Relaxed structures from a DFT study of C2H6 adsorbed on bare MgO(100)

They can include metastable forms and reference structures, such as a clean host or a free molecule. Learned potentials proposed many of the starting structures, and made any amorphous part.

A slab (C2H6Mg48O48), relaxed in r2SCAN+rVV10 with the first 32 atoms held:
104
Lattice="11.8655 0 0 0 11.8655 0 0 0 25" pbc="T T F"
O 1.464 1.476 5
O 4.431 1.476 5
O 7.397 1.476 5
O 10.364 1.476 5
Mg 2.948 2.96 5.04
Mg 5.915 2.96 5.04
Mg 8.881 2.96 5.04
Mg 11.847 2.96 5.04
O 1.464 4.442 5
O 4.431 4.442 5
O 7.397 4.442 5
O 10.364 4.442 5
Mg 2.948 5.926 5.04
Mg 5.915 5.926 5.04
Mg 8.881 5.926 5.04
Mg 11.847 5.926 5.04
O 1.464 7.408 5
O 4.431 7.408 5
O 7.397 7.408 5
O 10.364 7.408 5
Mg 2.948 8.892 5.04
Mg 5.915 8.892 5.04
Mg 8.881 8.892 5.04
Mg 11.847 8.892 5.04
O 1.464 10.375 5
O 4.431 10.375 5
O 7.397 10.375 5
O 10.364 10.375 5
Mg 2.948 11.859 5.04
Mg 5.915 11.859 5.04
Mg 8.881 11.859 5.04
Mg 11.847 11.859 5.04
Mg 1.463 1.475 7.122
Mg 4.431 1.476 7.119
Mg 7.397 1.476 7.12
Mg 10.365 1.475 7.122
O 2.948 2.96 7.12
O 5.914 2.959 7.121
O 8.88 2.96 7.12
O 11.847 2.96 7.12
Mg 1.465 4.442 7.12
Mg 4.431 4.443 7.12
Mg 7.397 4.443 7.12
Mg 10.364 4.442 7.12
O 2.948 5.925 7.121
O 5.914 5.926 7.121
O 8.881 5.926 7.12
O 11.847 5.925 7.121
Mg 1.465 7.409 7.12
Mg 4.431 7.409 7.12
Mg 7.398 7.409 7.121
Mg 10.364 7.409 7.12
O 2.948 8.891 7.12
O 5.914 8.892 7.12
O 8.88 8.892 7.12
O 11.847 8.891 7.12
Mg 1.464 10.376 7.121
Mg 4.431 10.375 7.12
Mg 7.398 10.375 7.12
Mg 10.365 10.376 7.122
O 2.949 11.858 7.12
O 5.914 11.858 7.121
O 8.88 11.859 7.12
O 11.847 11.858 7.124
O 1.466 1.478 9.238
O 4.431 1.476 9.242
O 7.397 1.476 9.241
O 10.361 1.479 9.241
Mg 2.949 2.96 9.198
Mg 5.914 2.959 9.201
Mg 8.88 2.96 9.2
Mg 11.847 2.961 9.199
O 1.465 4.442 9.242
O 4.431 4.443 9.241
O 7.397 4.443 9.241
O 10.364 4.443 9.241
Mg 2.948 5.925 9.201
Mg 5.914 5.926 9.201
Mg 8.881 5.926 9.201
Mg 11.847 5.926 9.201
O 1.465 7.408 9.241
O 4.431 7.409 9.241
O 7.397 7.409 9.241
O 10.364 7.408 9.241
Mg 2.949 8.891 9.199
Mg 5.915 8.892 9.201
Mg 8.881 8.892 9.2
Mg 11.846 8.891 9.199
O 1.468 10.372 9.24
O 4.432 10.375 9.241
O 7.397 10.375 9.241
O 10.362 10.373 9.239
Mg 2.949 11.858 9.198
Mg 5.914 11.858 9.201
Mg 8.88 11.857 9.199
Mg 11.846 11.857 9.219
H 11.206 0.588 11.621
H 0.584 11.177 11.616
H 1.635 1.574 11.948
C 0.099 0.079 12.227
C 1.119 1.071 12.769
H 11.433 11.426 13.027
H 1.871 0.573 13.384
H 0.643 1.837 13.384

A slab (C2H6Mg48O48), relaxed in r2SCAN+rVV10 with the first 32 atoms held:
104
Lattice="11.8655 0 0 0 11.8655 0 0 0 25" pbc="T T F"
O 1.464 1.476 5
O 4.431 1.476 5
O 7.397 1.476 5
O 10.364 1.476 5
Mg 2.948 2.96 5.04
Mg 5.915 2.96 5.04
Mg 8.881 2.96 5.04
Mg 11.847 2.96 5.04
O 1.464 4.442 5
O 4.431 4.442 5
O 7.397 4.442 5
O 10.364 4.442 5
Mg 2.948 5.926 5.04
Mg 5.915 5.926 5.04
Mg 8.881 5.926 5.04
Mg 11.847 5.926 5.04
O 1.464 7.408 5
O 4.431 7.408 5
O 7.397 7.408 5
O 10.364 7.408 5
Mg 2.948 8.892 5.04
Mg 5.915 8.892 5.04
Mg 8.881 8.892 5.04
Mg 11.847 8.892 5.04
O 1.464 10.375 5
O 4.431 10.375 5
O 7.397 10.375 5
O 10.364 10.375 5
Mg 2.948 11.859 5.04
Mg 5.915 11.859 5.04
Mg 8.881 11.859 5.04
Mg 11.847 11.859 5.04
Mg 1.464 1.476 7.121
Mg 4.431 1.476 7.12
Mg 7.398 1.476 7.12
Mg 10.365 1.475 7.122
O 2.948 2.96 7.12
O 5.914 2.959 7.121
O 8.88 2.96 7.12
O 11.847 2.96 7.12
Mg 1.465 4.443 7.12
Mg 4.431 4.443 7.12
Mg 7.398 4.442 7.121
Mg 10.364 4.443 7.12
O 2.948 5.926 7.12
O 5.914 5.926 7.121
O 8.88 5.926 7.12
O 11.847 5.926 7.12
Mg 1.465 7.409 7.12
Mg 4.431 7.409 7.12
Mg 7.397 7.409 7.121
Mg 10.364 7.409 7.12
O 2.948 8.891 7.119
O 5.914 8.892 7.121
O 8.88 8.892 7.12
O 11.847 8.891 7.12
Mg 1.464 10.376 7.121
Mg 4.431 10.375 7.12
Mg 7.398 10.375 7.12
Mg 10.365 10.376 7.122
O 2.949 11.859 7.12
O 5.914 11.858 7.121
O 8.88 11.858 7.121
O 11.847 11.858 7.124
O 1.468 1.48 9.239
O 4.432 1.476 9.241
O 7.397 1.476 9.241
O 10.363 1.478 9.24
Mg 2.949 2.96 9.199
Mg 5.915 2.959 9.201
Mg 8.881 2.959 9.201
Mg 11.846 2.961 9.197
O 1.465 4.443 9.241
O 4.431 4.443 9.241
O 7.398 4.443 9.241
O 10.364 4.443 9.241
Mg 2.948 5.926 9.201
Mg 5.914 5.926 9.201
Mg 8.881 5.925 9.201
Mg 11.847 5.926 9.201
O 1.465 7.409 9.241
O 4.431 7.409 9.241
O 7.397 7.409 9.241
O 10.364 7.408 9.241
Mg 2.948 8.891 9.198
Mg 5.914 8.892 9.201
Mg 8.88 8.892 9.2
Mg 11.848 8.891 9.198
O 1.466 10.373 9.237
O 4.43 10.375 9.242
O 7.397 10.375 9.241
O 10.362 10.372 9.242
Mg 2.949 11.859 9.199
Mg 5.914 11.858 9.201
Mg 8.88 11.859 9.201
Mg 11.846 11.859 9.218
H 0.51 0.774 11.596
H 11.376 11.169 11.696
H 1.951 10.588 11.888
C 0.204 11.813 12.246
C 1.418 11.032 12.732
H 11.508 0.386 13.073
H 2.114 11.675 13.274
H 1.129 10.22 13.403

A slab (C2H6Mg48O48), relaxed in r2SCAN+rVV10 with the first 32 atoms held:
104
Lattice="11.8655 0 0 0 11.8655 0 0 0 25" pbc="T T F"
O 1.464 1.476 5
O 4.431 1.476 5
O 7.397 1.476 5
O 10.364 1.476 5
Mg 2.948 2.96 5.04
Mg 5.915 2.96 5.04
Mg 8.881 2.96 5.04
Mg 11.847 2.96 5.04
O 1.464 4.442 5
O 4.431 4.442 5
O 7.397 4.442 5
O 10.364 4.442 5
Mg 2.948 5.926 5.04
Mg 5.915 5.926 5.04
Mg 8.881 5.926 5.04
Mg 11.847 5.926 5.04
O 1.464 7.408 5
O 4.431 7.408 5
O 7.397 7.408 5
O 10.364 7.408 5
Mg 2.948 8.892 5.04
Mg 5.915 8.892 5.04
Mg 8.881 8.892 5.04
Mg 11.847 8.892 5.04
O 1.464 10.375 5
O 4.431 10.375 5
O 7.397 10.375 5
O 10.364 10.375 5
Mg 2.948 11.859 5.04
Mg 5.915 11.859 5.04
Mg 8.881 11.859 5.04
Mg 11.847 11.859 5.04
Mg 1.464 1.477 7.121
Mg 4.431 1.476 7.12
Mg 7.397 1.476 7.121
Mg 10.365 1.477 7.122
O 2.949 2.96 7.12
O 5.914 2.959 7.121
O 8.88 2.959 7.121
O 11.847 2.959 7.124
Mg 1.464 4.442 7.121
Mg 4.431 4.443 7.12
Mg 7.398 4.443 7.121
Mg 10.365 4.441 7.122
O 2.948 5.926 7.12
O 5.914 5.926 7.121
O 8.88 5.926 7.12
O 11.847 5.926 7.12
Mg 1.465 7.409 7.12
Mg 4.431 7.409 7.12
Mg 7.397 7.409 7.121
Mg 10.363 7.409 7.12
O 2.948 8.892 7.12
O 5.914 8.892 7.12
O 8.88 8.892 7.12
O 11.847 8.892 7.12
Mg 1.465 10.375 7.119
Mg 4.431 10.375 7.12
Mg 7.397 10.375 7.12
Mg 10.364 10.375 7.12
O 2.948 11.858 7.119
O 5.914 11.859 7.121
O 8.88 11.858 7.12
O 11.847 11.858 7.12
O 1.466 1.474 9.236
O 4.43 1.476 9.242
O 7.397 1.476 9.242
O 10.362 1.473 9.243
Mg 2.949 2.961 9.199
Mg 5.914 2.959 9.202
Mg 8.88 2.96 9.201
Mg 11.846 2.959 9.218
O 1.467 4.446 9.24
O 4.432 4.443 9.241
O 7.397 4.443 9.241
O 10.363 4.445 9.24
Mg 2.948 5.926 9.199
Mg 5.914 5.926 9.201
Mg 8.881 5.926 9.201
Mg 11.846 5.928 9.197
O 1.464 7.41 9.241
O 4.431 7.409 9.241
O 7.397 7.409 9.241
O 10.364 7.41 9.24
Mg 2.948 8.892 9.2
Mg 5.914 8.892 9.201
Mg 8.881 8.892 9.201
Mg 11.847 8.892 9.2
O 1.465 10.375 9.241
O 4.431 10.375 9.241
O 7.397 10.375 9.241
O 10.364 10.375 9.241
Mg 2.948 11.858 9.198
Mg 5.914 11.859 9.201
Mg 8.88 11.858 9.2
Mg 11.848 11.857 9.197
H 0.384 3.795 11.593
H 11.43 2.224 11.745
H 2.053 1.903 11.83
C 0.206 2.946 12.261
C 1.522 2.314 12.692
H 11.505 3.325 13.114
H 2.172 3.043 13.177
H 1.36 1.495 13.395

A slab (C2H6Mg48O48), relaxed in r2SCAN+rVV10 with the first 32 atoms held:
104
Lattice="11.8655 0 0 0 11.8655 0 0 0 25" pbc="T T F"
O 1.464 1.476 5
O 4.431 1.476 5
O 7.397 1.476 5
O 10.364 1.476 5
Mg 2.948 2.96 5.04
Mg 5.915 2.96 5.04
Mg 8.881 2.96 5.04
Mg 11.847 2.96 5.04
O 1.464 4.442 5
O 4.431 4.442 5
O 7.397 4.442 5
O 10.364 4.442 5
Mg 2.948 5.926 5.04
Mg 5.915 5.926 5.04
Mg 8.881 5.926 5.04
Mg 11.847 5.926 5.04
O 1.464 7.408 5
O 4.431 7.408 5
O 7.397 7.408 5
O 10.364 7.408 5
Mg 2.948 8.892 5.04
Mg 5.915 8.892 5.04
Mg 8.881 8.892 5.04
Mg 11.847 8.892 5.04
O 1.464 10.375 5
O 4.431 10.375 5
O 7.397 10.375 5
O 10.364 10.375 5
Mg 2.948 11.859 5.04
Mg 5.915 11.859 5.04
Mg 8.881 11.859 5.04
Mg 11.847 11.859 5.04
Mg 1.465 1.476 7.12
Mg 4.431 1.476 7.12
Mg 7.398 1.476 7.12
Mg 10.364 1.476 7.12
O 2.948 2.959 7.121
O 5.914 2.959 7.121
O 8.88 2.959 7.12
O 11.847 2.959 7.121
Mg 1.465 4.442 7.12
Mg 4.431 4.442 7.12
Mg 7.397 4.442 7.12
Mg 10.364 4.442 7.12
O 2.948 5.925 7.12
O 5.914 5.926 7.121
O 8.88 5.925 7.12
O 11.847 5.925 7.12
Mg 1.463 7.41 7.122
Mg 4.431 7.409 7.12
Mg 7.397 7.409 7.12
Mg 10.365 7.41 7.122
O 2.948 8.892 7.12
O 5.914 8.892 7.12
O 8.88 8.892 7.12
O 11.847 8.892 7.124
Mg 1.464 10.374 7.122
Mg 4.431 10.375 7.12
Mg 7.397 10.376 7.12
Mg 10.365 10.374 7.122
O 2.948 11.859 7.12
O 5.914 11.858 7.12
O 8.88 11.859 7.12
O 11.847 11.859 7.121
O 1.465 1.476 9.241
O 4.431 1.476 9.241
O 7.397 1.476 9.241
O 10.364 1.476 9.241
Mg 2.948 2.959 9.201
Mg 5.914 2.959 9.201
Mg 8.881 2.959 9.201
Mg 11.847 2.959 9.201
O 1.465 4.443 9.242
O 4.431 4.442 9.241
O 7.397 4.442 9.241
O 10.364 4.442 9.241
Mg 2.949 5.925 9.198
Mg 5.914 5.926 9.201
Mg 8.88 5.925 9.2
Mg 11.847 5.924 9.199
O 1.466 7.407 9.237
O 4.431 7.409 9.241
O 7.397 7.409 9.241
O 10.36 7.405 9.24
Mg 2.949 8.892 9.198
Mg 5.914 8.892 9.201
Mg 8.879 8.893 9.198
Mg 11.846 8.893 9.219
O 1.468 10.378 9.241
O 4.431 10.375 9.241
O 7.397 10.375 9.241
O 10.362 10.376 9.239
Mg 2.948 11.859 9.2
Mg 5.914 11.858 9.2
Mg 8.881 11.858 9.2
Mg 11.846 11.859 9.2
H 11.13 8.306 11.601
H 0.618 9.462 11.651
H 1.453 7.105 11.932
C 0.054 8.725 12.233
C 0.968 7.627 12.76
H 11.426 9.269 13.04
H 0.41 6.891 13.342
H 1.75 8.032 13.403
